Relaxed structures: I41md NbP(001) on I-4 Cu2ZnSnS4(001)

5 cells of NbP(001) on 2 of Cu2ZnSnS4(001), with [2-10] along [110]; the film is strained by +2.4% and +2.4% in the plane and −2.1% along its normal. The learned potential PET-MAD placed the film on the substrate, for up to three pairs of terminations. DFT then relaxed up to 6 Å on each side of the interface, with the rest of the substrate held and the rest of the film rigid, and the same atoms of each slab alone.

The interface (20 Cu, 25 Nb, 25 P, 40 S, 10 Sn and 10 Zn atoms), relaxed in r2SCAN+rVV10:
130
Lattice="5.3958 5.3958 0 -5.3958 5.3958 0 0 0 53.76" pbc="T T F"
Sn -2.011 4.812 7.059
Cu -0.123 2.827 7.978
S 1.45 4.235 8.177
S 3.944 6.588 8.178
S -4.053 4.078 8.278
S -1.204 6.821 8.26
Zn 2.673 2.724 9.349
Cu 0.039 0.102 9.449
Zn 2.616 7.963 9.434
Cu -0.026 5.345 9.511
S 4.023 4.155 10.794
S -3.949 6.685 10.849
S -1.45 4.073 10.864
S 1.371 6.588 10.884
Sn 0.007 2.693 12.191
Cu -2.689 5.389 12.233
Cu 2.738 5.356 12.227
Sn -0.009 8.102 12.174
S -3.968 4.091 13.625
S 1.427 4.091 13.625
S -1.427 6.701 13.625
S 3.968 6.701 13.625
Zn 0 0 14.925
Cu -2.698 2.698 14.925
Cu 2.698 2.698 14.925
Zn 0 5.396 14.925
S 1.305 1.427 16.225
S -1.305 3.968 16.225
S 1.305 6.823 16.225
S -1.305 9.364 16.225
Cu 0 2.698 17.617
Sn -2.698 5.396 17.617
Sn 2.698 5.396 17.617
Cu 0 8.094 17.617
S -1.27 1.393 19.009
S 1.27 4.003 19.009
S -1.27 6.789 19.009
S 1.27 9.399 19.009
Cu 0 0 20.309
Zn -2.698 2.698 20.309
Zn 2.698 2.698 20.309
Cu 0 5.396 20.309
S -1.393 4.125 21.609
S 4.003 4.125 21.609
S -4.003 6.666 21.609
S 1.393 6.666 21.609
Sn 0 2.698 23.001
Cu -2.698 5.396 23.001
Cu 2.698 5.396 23.001
Sn 0 8.094 23.001
S -3.968 4.091 24.394
S 1.427 4.091 24.394
S -1.427 6.701 24.394
S 3.968 6.701 24.394
Zn 0 0 25.694
Cu -2.698 2.698 25.694
Cu 2.698 2.698 25.694
Zn 0 5.396 25.694
S 1.305 1.427 26.994
S -1.305 3.968 26.994
S 1.305 6.823 26.994
S -1.305 9.364 26.994
Cu -0.029 2.666 28.397
Sn -2.689 5.442 28.372
Sn 2.707 5.394 28.399
Cu 0.027 8.104 28.376
S 1.174 9.53 29.735
S -1.329 1.421 29.84
S 1.461 3.804 29.753
S -1.144 6.72 29.793
Cu -0.273 4.882 30.752
Zn -2.456 3.213 30.883
Zn -2.404 8.092 31.247
Cu -0.079 0.092 31.254
S -3.681 6.495 32.387
Sn -0.471 3.243 32.748
S 3.944 4.229 32.676
S 0.6 5.515 32.897
S 1.654 8.084 32.894
Cu -2.836 4.69 33.27
Nb 2.189 4.708 34.65
Nb 0.037 8.93 34.645
Nb 1.004 1.534 34.756
Nb -0.994 5.818 34.792
Nb -2.167 2.498 34.862
P -3.242 4.719 35.639
P 4.335 5.737 35.586
P -2.155 7.927 35.581
P 0.038 3.652 35.704
P 1.111 6.831 35.693
Nb 1.663 3.088 37.52
Nb -1.608 4.178 37.52
Nb -4.846 5.239 37.506
Nb 2.732 6.311 37.536
Nb -0.531 7.393 37.519
P -0.513 2.005 38.434
P 3.81 4.158 38.437
P 0.566 5.241 38.45
P -2.687 6.323 38.436
P 1.633 8.477 38.437
Nb 0.022 3.623 40.322
Nb -3.216 4.702 40.322
Nb 4.338 5.782 40.322
Nb 1.101 6.861 40.322
Nb -2.137 7.94 40.322
P 1.101 1.466 41.225
P -2.137 2.546 41.225
P 2.18 4.704 41.225
P -1.057 5.783 41.225
P 0.022 9.021 41.225
Nb -0.516 2.011 43.096
Nb 3.8 4.169 43.096
Nb 0.563 5.248 43.096
Nb -2.674 6.327 43.096
Nb 1.642 8.486 43.096
P 1.641 3.089 44.026
P -1.596 4.168 44.026
P -4.834 5.248 44.026
P 2.72 6.327 44.026
P -0.517 7.406 44.026
Nb 1.105 1.473 45.956
Nb -2.133 2.552 45.956
Nb 2.184 4.71 45.956
Nb -1.053 5.789 45.956
Nb 0.026 9.027 45.956
P 0.027 3.63 46.787
P -3.211 4.709 46.787
P 4.343 5.788 46.787
P 1.106 6.867 46.787
P -2.132 7.946 46.787

The slab of I-4 Cu2ZnSnS4(001) alone (20 Cu, 40 S, 10 Sn and 10 Zn atoms), relaxed in r2SCAN+rVV10:
80
Lattice="5.3958 5.3958 0 -5.3958 5.3958 0 0 0 40.32" pbc="T T F"
Sn -2.011 4.812 6.809
Cu -0.123 2.827 7.728
S 1.45 4.235 7.927
S 3.944 6.588 7.928
S -4.053 4.078 8.029
S -1.204 6.821 8.011
Zn 2.673 2.724 9.1
Cu 0.039 0.102 9.2
Zn 2.616 7.963 9.184
Cu -0.026 5.345 9.261
S 4.023 4.155 10.545
S -1.45 4.073 10.615
S 1.371 6.588 10.634
S -3.949 6.685 10.6
Sn 0.007 2.693 11.942
Sn -0.009 8.102 11.925
Cu -2.689 5.389 11.983
Cu 2.738 5.356 11.977
S -3.968 4.091 13.375
S 1.427 4.091 13.375
S -1.427 6.701 13.375
S 3.968 6.701 13.375
Zn 0 0 14.675
Cu -2.698 2.698 14.675
Cu 2.698 2.698 14.675
Zn 0 5.396 14.675
S 1.305 1.427 15.975
S -1.305 3.968 15.975
S 1.305 6.823 15.975
S -1.305 9.364 15.975
Cu 0 2.698 17.367
Sn -2.698 5.396 17.367
Sn 2.698 5.396 17.367
Cu 0 8.094 17.367
S -1.27 1.393 18.76
S 1.27 4.003 18.76
S -1.27 6.789 18.76
S 1.27 9.399 18.76
Cu 0 0 20.06
Zn -2.698 2.698 20.06
Zn 2.698 2.698 20.06
Cu 0 5.396 20.06
S -1.393 4.125 21.36
S 4.003 4.125 21.36
S -4.003 6.666 21.36
S 1.393 6.666 21.36
Sn 0 2.698 22.752
Cu -2.698 5.396 22.752
Cu 2.698 5.396 22.752
Sn 0 8.094 22.752
S -3.968 4.091 24.144
S 1.427 4.091 24.144
S -1.427 6.701 24.144
S 3.968 6.701 24.144
Zn 0 0 25.444
Cu -2.698 2.698 25.444
Cu 2.698 2.698 25.444
Zn 0 5.396 25.444
S 1.305 1.427 26.744
S -1.305 3.968 26.744
S 1.305 6.823 26.744
S -1.305 9.364 26.744
Cu -0.011 2.687 28.03
Sn 2.688 5.392 28.107
Sn -2.697 5.391 28.228
Cu 0.016 8.105 28.182
S -1.232 1.399 29.407
S 1.22 3.982 29.392
S -1.205 6.812 29.637
S 1.245 9.356 29.682
Zn 2.684 2.826 30.778
Zn 2.754 7.921 30.849
Cu 0.08 5.299 30.928
Cu 5.264 5.386 30.855
S 1.16 1.575 32.095
S 3.491 4.625 32.123
S 1.914 6.098 32.128
S -1.361 3.966 32.193
Cu -2.655 5.618 32.438
Sn 0.801 3.679 33.511

The strained slab of I41md NbP(001) alone (25 Nb and 25 P atoms), relaxed in r2SCAN+rVV10:
50
Lattice="5.3958 5.3958 0 -5.3958 5.3958 0 0 0 25.6" pbc="T T F"
Nb 1.131 1.468 6.844
Nb -2.107 2.547 6.844
Nb 2.21 4.705 6.843
Nb -1.027 5.784 6.844
Nb 0.052 9.021 6.844
P 0.052 3.626 7.416
P -3.186 4.705 7.416
P 4.368 5.784 7.416
P 1.131 6.863 7.416
P -2.107 7.942 7.416
Nb 1.67 3.084 9.394
Nb -1.568 4.164 9.394
Nb -4.805 5.243 9.394
Nb 2.749 6.322 9.394
Nb -0.489 7.401 9.394
P -0.489 2.005 10.323
P 3.828 4.164 10.323
P 0.59 5.243 10.323
P -2.647 6.322 10.323
P 1.67 8.48 10.323
Nb 0.051 3.623 12.213
Nb -3.186 4.703 12.213
Nb 4.368 5.782 12.213
Nb 1.13 6.861 12.213
Nb -2.107 7.94 12.213
P 1.13 1.467 13.117
P -2.107 2.546 13.117
P 2.21 4.704 13.117
P -1.028 5.783 13.117
P 0.051 9.021 13.117
Nb -0.486 2.011 14.988
Nb 3.83 4.169 14.988
Nb 0.593 5.248 14.988
Nb -2.645 6.328 14.988
Nb 1.672 8.486 14.988
P 1.671 3.089 15.918
P -1.567 4.169 15.918
P -4.804 5.248 15.918
P 2.75 6.327 15.918
P -0.488 7.406 15.918
Nb 1.134 1.473 17.847
Nb -2.103 2.552 17.847
Nb 2.214 4.71 17.847
Nb -1.024 5.79 17.847
Nb 0.055 9.027 17.847
P 0.056 3.63 18.679
P -3.181 4.709 18.679
P 4.373 5.788 18.679
P 1.136 6.867 18.679
P -2.102 7.947 18.679

The interface (20 Cu, 25 Nb, 25 P, 40 S, 10 Sn and 10 Zn atoms), relaxed in r2SCAN+rVV10:
130
Lattice="5.3958 5.3958 0 -5.3958 5.3958 0 0 0 53.76" pbc="T T F"
Cu 2.668 2.717 7.278
Zn 0.033 10.752 7.45
S -1.291 3.991 7.838
S 1.276 6.786 7.833
S 1.306 1.464 8.233
S -1.312 9.31 8.229
Sn -2.445 5.202 9.425
Sn 2.458 5.595 9.415
Cu 0.237 7.917 9.447
Cu -0.228 2.874 9.45
S -1.304 1.371 10.821
S 1.247 4.002 10.819
S -1.238 6.794 10.825
S 1.303 9.428 10.817
Zn -2.701 2.701 12.127
Zn 2.698 2.699 12.099
Cu 0.001 5.392 12.142
Cu 5.391 5.397 12.111
S -1.393 4.125 13.418
S 4.003 4.125 13.418
S -4.003 6.666 13.418
S 1.393 6.666 13.418
Sn 0 2.698 14.81
Cu -2.698 5.396 14.81
Cu 2.698 5.396 14.81
Sn 0 8.094 14.81
S -3.968 4.091 16.203
S 1.427 4.091 16.203
S -1.427 6.701 16.203
S 3.968 6.701 16.203
Zn 0 0 17.503
Cu -2.698 2.698 17.503
Cu 2.698 2.698 17.503
Zn 0 5.396 17.503
S 1.305 1.427 18.802
S -1.305 3.968 18.802
S 1.305 6.823 18.802
S -1.305 9.364 18.802
Cu 0 2.698 20.195
Sn -2.698 5.396 20.195
Sn 2.698 5.396 20.195
Cu 0 8.094 20.195
S -1.27 1.393 21.587
S 1.27 4.003 21.587
S -1.27 6.789 21.587
S 1.27 9.399 21.587
Cu 0 0 22.887
Zn -2.698 2.698 22.887
Zn 2.698 2.698 22.887
Cu 0 5.396 22.887
S -1.393 4.125 24.187
S 4.003 4.125 24.187
S -4.003 6.666 24.187
S 1.393 6.666 24.187
Sn 0 2.698 25.579
Cu -2.698 5.396 25.579
Cu 2.698 5.396 25.579
Sn 0 8.094 25.579
S -3.968 4.091 26.972
S 1.427 4.091 26.972
S -1.427 6.701 26.972
S 3.968 6.701 26.972
Zn 0.019 0.036 28.277
Zn -0.071 5.322 28.261
Cu 2.654 8.029 28.26
Cu -2.596 8.181 28.283
S 1.319 1.564 29.493
S 1.267 6.717 29.497
S -1.423 3.949 29.559
S -1.219 9.407 29.675
Cu 0.283 3.176 30.766
Cu 0.038 7.968 30.942
Sn -3.072 5.271 31.03
Sn 2.966 5.745 31.013
S -1.206 6.457 32.207
Zn -1.319 2.226 32.523
S 1.779 3.912 32.461
S 0.483 0.745 32.726
S 1.462 8.673 32.681
Cu -0.32 4.496 33.009
Nb 1.004 2.326 34.532
Nb 0.017 9.857 34.472
Nb -2.407 3.385 34.649
Nb 2.069 5.513 34.561
Nb -1.24 6.575 34.624
P -1.204 1.233 35.404
P 3.197 3.391 35.382
P -0.122 4.468 35.427
P -3.362 5.57 35.496
P 0.895 7.619 35.478
Nb -0.652 2.824 37.301
Nb -3.899 3.903 37.342
Nb 3.674 4.989 37.301
Nb 0.427 6.046 37.337
Nb -2.808 7.163 37.325
P 0.427 0.678 38.244
P 1.514 3.906 38.234
P -1.736 4.979 38.24
P 2.587 7.141 38.242
P -0.653 8.224 38.243
Nb -1.193 1.206 40.124
Nb 3.124 3.365 40.124
Nb -0.114 4.444 40.124
Nb -3.351 5.523 40.124
Nb 0.966 7.681 40.124
P 0.967 2.285 41.028
P -2.27 3.365 41.028
P 2.046 5.523 41.028
P -1.191 6.602 41.028
P -0.112 9.84 41.028
Nb 0.432 0.665 42.898
Nb 1.511 3.902 42.898
Nb -1.726 4.982 42.898
Nb 2.59 7.14 42.898
Nb -0.647 8.219 42.898
P -0.647 2.825 43.829
P -3.885 3.904 43.829
P 3.669 4.983 43.829
P 0.432 6.062 43.829
P -2.806 7.141 43.829
Nb 0.974 2.282 45.758
Nb -2.264 3.361 45.758
Nb 2.053 5.519 45.758
Nb -1.185 6.598 45.758
Nb -0.106 9.836 45.758
P -1.186 1.201 46.59
P 3.13 3.36 46.59
P -0.107 4.439 46.59
P -3.345 5.518 46.59
P 0.972 7.676 46.59
